Relaxed structures: F-43m AlSb(111)B on R-3m Sb2Te2Se(0001)

4 cells of AlSb(111)B on 4 of Sb2Te2Se(0001), with [1-10] along [1-210]; the film is strained by −3.7% and −3.7% in the plane and +2.1% along its normal. The learned potential PET-MAD placed the film on the substrate, for up to three pairs of terminations. DFT then relaxed up to 6 Å on each side of the interface, with the rest of the substrate held and the rest of the film rigid, and the same atoms of each slab alone.

The interface (28 Al, 52 Sb, 12 Se and 24 Te atoms), relaxed in r2SCAN+rVV10:
116
Lattice="8.3982 0 0 -4.1991 7.273 0 0 0 67.2" pbc="T T F"
Te -2.095 3.635 7.316
Te 2.104 3.635 7.316
Te -4.194 7.272 7.316
Te 0.005 7.272 7.316
Sb 2.103 1.214 9.039
Sb 6.302 1.214 9.039
Sb 0.004 4.85 9.039
Sb 4.203 4.85 9.039
Se 0.006 2.427 10.836
Se 4.205 2.427 10.836
Se -2.094 6.063 10.836
Se 2.105 6.063 10.836
Sb 0 0 12.629
Sb 4.199 0 12.629
Sb -2.1 3.636 12.629
Sb 2.099 3.636 12.629
Te 2.099 1.212 14.364
Te 6.299 1.212 14.364
Te 0 4.849 14.364
Te 4.199 4.849 14.364
Te 0 2.424 17.473
Te 4.199 2.424 17.473
Te -2.1 6.061 17.473
Te 2.099 6.061 17.473
Sb 0 0 19.207
Sb 4.199 0 19.207
Sb -2.099 3.636 19.207
Sb 2.099 3.636 19.207
Se 2.099 1.212 20.988
Se 6.299 1.212 20.988
Se 0 4.849 20.988
Se 4.199 4.849 20.988
Sb 0 2.424 22.77
Sb 4.199 2.424 22.77
Sb -2.1 6.061 22.77
Sb 2.099 6.061 22.77
Te 0 0 24.504
Te 4.199 0 24.504
Te -2.099 3.636 24.504
Te 2.099 3.636 24.504
Te 2.099 1.212 27.613
Te 6.299 1.212 27.613
Te 0 4.849 27.613
Te 4.199 4.849 27.613
Sb 0 2.424 29.348
Sb 4.199 2.424 29.348
Sb -2.1 6.061 29.348
Sb 2.099 6.061 29.348
Se 0.014 0.008 31.141
Se -2.082 3.625 31.13
Se 2.099 3.618 31.14
Se 0.004 7.27 31.104
Sb 2.084 1.22 32.928
Sb 6.358 1.222 32.914
Sb 0.021 4.79 32.914
Sb 4.221 4.834 32.873
Te 0.001 2.422 34.703
Te 4.207 2.445 34.677
Te -2.115 6.042 34.677
Te 2.122 6.046 34.673
Al 4.192 4.847 36.541
Sb -0.006 7.272 37.566
Sb 2.145 3.667 37.977
Sb 6.224 3.675 38.006
Sb 4.191 7.211 37.975
Al 2.223 1.135 38.836
Al 6.163 1.14 38.837
Al -0.009 4.995 38.837
Al 4.172 4.86 39.264
Sb 2.083 1.216 41.546
Sb 6.285 1.215 41.548
Sb -0.015 4.85 41.548
Sb 4.183 4.852 41.815
Al -0.017 2.428 42.584
Al 4.183 2.428 42.584
Al -2.116 6.064 42.584
Al 2.083 6.064 42.584
Sb -0.017 2.428 45.245
Sb 4.182 2.428 45.245
Sb -2.116 6.065 45.245
Sb 2.083 6.065 45.245
Al 4.182 0.004 46.219
Al 8.382 0.004 46.219
Al 2.083 3.64 46.219
Al 6.282 3.64 46.219
Sb 4.182 0.004 48.88
Sb 8.381 0.004 48.88
Sb 2.083 3.64 48.88
Sb 6.282 3.64 48.88
Al 2.083 1.216 49.855
Al 6.282 1.216 49.855
Al -0.017 4.852 49.855
Al 4.183 4.852 49.855
Sb 2.083 1.216 52.516
Sb 6.282 1.216 52.516
Sb -0.017 4.853 52.516
Sb 4.182 4.853 52.516
Al -0.017 2.428 53.49
Al 4.183 2.428 53.49
Al -2.116 6.064 53.49
Al 2.083 6.064 53.49
Sb -0.037 2.426 56.128
Sb 4.208 2.422 56.128
Sb 2.084 6.1 56.127
Sb -2.116 6.072 56.173
Al 2.086 3.648 57.011
Al 4.188 0.012 57.177
Al 8.377 0.016 57.176
Al 6.282 3.643 57.181
Sb 2.072 3.632 59.708
Al 2.079 1.016 59.797
Al -0.198 4.935 59.797
Al 4.339 4.938 59.801
Sb 4.498 0.174 59.856
Sb 8.058 0.182 59.855
Sb 6.269 3.255 59.859

The strained slab of F-43m AlSb(111)B alone (28 Al and 28 Sb atoms), relaxed in r2SCAN+rVV10:
56
Lattice="8.3982 0 0 -4.1991 7.273 0 0 0 36" pbc="T T F"
Al 2.106 6.058 6.484
Sb 6.298 3.63 7.288
Sb 2.1 3.716 7.664
Sb 0.077 7.222 7.675
Sb 4.13 7.228 7.671
Al 2.103 1.21 8.375
Al 6.3 1.39 8.657
Al -0.158 4.748 8.655
Al 4.359 4.751 8.658
Sb 2.1 1.202 11.116
Sb 6.297 1.208 11.288
Sb -0.006 4.837 11.287
Sb 4.202 4.837 11.29
Al -0.002 2.416 12.218
Al 4.197 2.416 12.218
Al -2.102 6.052 12.218
Al 2.097 6.052 12.218
Sb -0.003 2.416 14.879
Sb 4.196 2.416 14.879
Sb -2.102 6.052 14.879
Sb 2.097 6.052 14.879
Al 2.097 3.628 15.854
Al 6.296 3.628 15.854
Al -0.002 7.264 15.854
Al 4.197 7.264 15.854
Sb 2.097 3.628 18.515
Sb 6.296 3.628 18.515
Sb -0.003 7.265 18.515
Sb 4.196 7.265 18.515
Al 2.097 1.204 19.489
Al 6.296 1.204 19.489
Al -0.002 4.84 19.489
Al 4.197 4.84 19.489
Sb 2.097 1.204 22.151
Sb 6.296 1.204 22.151
Sb -0.003 4.84 22.151
Sb 4.196 4.84 22.151
Al -0.002 2.416 23.125
Al 4.197 2.416 23.125
Al -2.102 6.052 23.125
Al 2.097 6.052 23.125
Sb -0.023 2.413 25.762
Sb 4.222 2.41 25.762
Sb -2.102 6.06 25.808
Sb 2.098 6.087 25.762
Al 2.101 3.636 26.646
Al 4.202 0 26.811
Al 8.392 0.004 26.811
Al 6.297 3.631 26.816
Sb 2.087 3.62 29.343
Al 2.093 1.004 29.431
Al -0.184 4.923 29.432
Al 4.353 4.926 29.435
Sb 4.512 0.161 29.491
Sb 8.072 0.17 29.489
Sb 6.284 3.243 29.493

The interface (28 Al, 52 Sb, 12 Se and 24 Te atoms), relaxed in r2SCAN+rVV10:
116
Lattice="8.3982 0 0 -4.1991 7.273 0 0 0 69.12" pbc="T T F"
Te -2.095 3.635 6.815
Te 2.104 3.635 6.815
Te -4.194 7.272 6.815
Te 0.005 7.272 6.815
Sb 2.103 1.214 8.539
Sb 6.302 1.214 8.539
Sb 0.004 4.85 8.539
Sb 4.203 4.85 8.539
Se 0.006 2.427 10.335
Se 4.205 2.427 10.335
Se -2.094 6.063 10.335
Se 2.105 6.063 10.335
Sb 0 0 12.129
Sb 4.199 0 12.129
Sb -2.1 3.636 12.129
Sb 2.099 3.636 12.129
Te 2.099 1.212 13.863
Te 6.299 1.212 13.863
Te 0 4.849 13.863
Te 4.199 4.849 13.863
Te 0 2.424 16.973
Te 4.199 2.424 16.973
Te -2.1 6.061 16.973
Te 2.099 6.061 16.973
Sb 0 0 18.707
Sb 4.199 0 18.707
Sb -2.099 3.636 18.707
Sb 2.099 3.636 18.707
Se 2.099 1.212 20.488
Se 6.299 1.212 20.488
Se 0 4.849 20.488
Se 4.199 4.849 20.488
Sb 0 2.424 22.27
Sb 4.199 2.424 22.27
Sb -2.1 6.061 22.27
Sb 2.099 6.061 22.27
Te 0 0 24.004
Te 4.199 0 24.004
Te -2.099 3.636 24.004
Te 2.099 3.636 24.004
Te 2.099 1.212 27.113
Te 6.299 1.212 27.113
Te 0 4.849 27.113
Te 4.199 4.849 27.113
Sb 0 2.424 28.847
Sb 4.199 2.424 28.847
Sb -2.1 6.061 28.847
Sb 2.099 6.061 28.847
Se 4.225 0.014 30.616
Se 8.377 0.011 30.621
Se 2.1 3.635 30.649
Se 6.298 3.607 30.615
Sb 2.123 1.215 32.438
Sb 6.321 1.199 32.394
Sb 0.024 4.833 32.42
Sb 4.207 4.825 32.437
Te 0.02 2.437 34.148
Te 2.097 6.037 34.147
Te 4.185 2.431 34.159
Te -2.095 6.058 34.181
Sb -2.151 3.75 37.218
Sb -4.141 7.229 37.213
Sb -0.133 7.245 37.218
Al -0.593 2.115 38.518
Al 4.726 2.11 38.54
Al -2.134 6.071 38.492
Al 2.062 6.713 38.518
Sb -0.005 2.443 41.087
Sb 4.135 2.449 41.1
Sb 2.07 6.038 41.087
Sb -2.126 6.064 41.126
Al 2.065 1.2 42.082
Al 6.266 1.219 42.061
Al -0.038 4.858 42.08
Al 4.181 4.866 42.081
Sb 2.08 1.21 44.734
Sb 6.279 1.21 44.734
Sb -0.019 4.847 44.734
Sb 4.18 4.847 44.734
Al 2.08 3.635 45.708
Al 6.279 3.635 45.708
Al -0.019 7.271 45.708
Al 4.18 7.271 45.708
Sb 2.08 3.635 48.369
Sb 6.279 3.635 48.369
Sb -0.019 7.271 48.369
Sb 4.18 7.271 48.369
Al -0.019 2.423 49.344
Al 4.18 2.423 49.344
Al -2.119 6.059 49.344
Al 2.08 6.059 49.344
Sb -0.02 2.423 52.005
Sb 4.18 2.423 52.005
Sb -2.119 6.059 52.005
Sb 2.08 6.059 52.005
Al 2.08 1.211 52.979
Al 6.279 1.211 52.979
Al -0.019 4.847 52.979
Al 4.18 4.847 52.979
Sb 2.08 1.21 55.64
Sb 6.279 1.21 55.64
Sb -0.019 4.847 55.64
Sb 4.18 4.847 55.64
Al 6.279 3.635 56.202
Al 0.005 0.012 56.722
Al 4.156 0.012 56.723
Al 2.08 3.607 56.724
Sb 6.277 3.634 58.686
Sb 0.092 0.061 59.512
Sb 4.056 0.063 59.516
Sb 2.08 3.504 59.518
Al 2.073 6.061 59.681
Al -0.375 2.628 60.331
Al 4.538 2.626 60.336
Al -2.124 5.642 60.334
Sb 6.283 3.631 62.28

The strained slab of F-43m AlSb(111)B alone (28 Al and 28 Sb atoms), relaxed in r2SCAN+rVV10:
56
Lattice="8.3982 0 0 -4.1991 7.273 0 0 0 38.4" pbc="T T F"
Sb -2.141 3.737 6.703
Sb -4.128 7.215 6.698
Sb -0.118 7.222 6.701
Al -0.524 2.137 7.962
Al 4.672 2.129 7.973
Al -2.121 6.055 7.991
Al 2.074 6.625 7.964
Sb 0.012 2.434 10.557
Sb 4.147 2.433 10.565
Sb 2.081 6.015 10.559
Sb -2.119 6.051 10.62
Al 6.281 1.202 11.527
Al 2.078 1.188 11.56
Al -0.03 4.846 11.558
Al 4.192 4.846 11.559
Sb 2.088 1.193 14.212
Sb 6.287 1.193 14.212
Sb -0.011 4.829 14.212
Sb 4.188 4.829 14.212
Al 2.089 3.617 15.186
Al 6.288 3.617 15.186
Al -0.011 7.254 15.186
Al 4.188 7.254 15.186
Sb 2.088 3.617 17.847
Sb 6.287 3.617 17.847
Sb -0.011 7.254 17.847
Sb 4.188 7.254 17.847
Al -0.011 2.405 18.822
Al 4.188 2.405 18.822
Al -2.11 6.042 18.822
Al 2.089 6.042 18.822
Sb -0.011 2.405 21.483
Sb 4.188 2.405 21.483
Sb -2.111 6.042 21.483
Sb 2.088 6.042 21.483
Al 2.089 1.193 22.457
Al 6.288 1.193 22.457
Al -0.011 4.83 22.457
Al 4.188 4.83 22.457
Sb 2.088 1.193 25.118
Sb 6.287 1.193 25.118
Sb -0.011 4.829 25.118
Sb 4.188 4.829 25.118
Al 6.288 3.617 25.68
Al 2.089 3.589 26.203
Al -4.186 7.267 26.2
Al -0.035 7.268 26.201
Sb 6.285 3.616 28.164
Sb 0.1 0.044 28.99
Sb 4.064 0.045 28.994
Sb 2.088 3.486 28.996
Al 2.082 6.043 29.159
Al -0.367 2.61 29.808
Al 4.546 2.608 29.814
Al -2.115 5.625 29.812
Sb 6.291 3.614 31.758
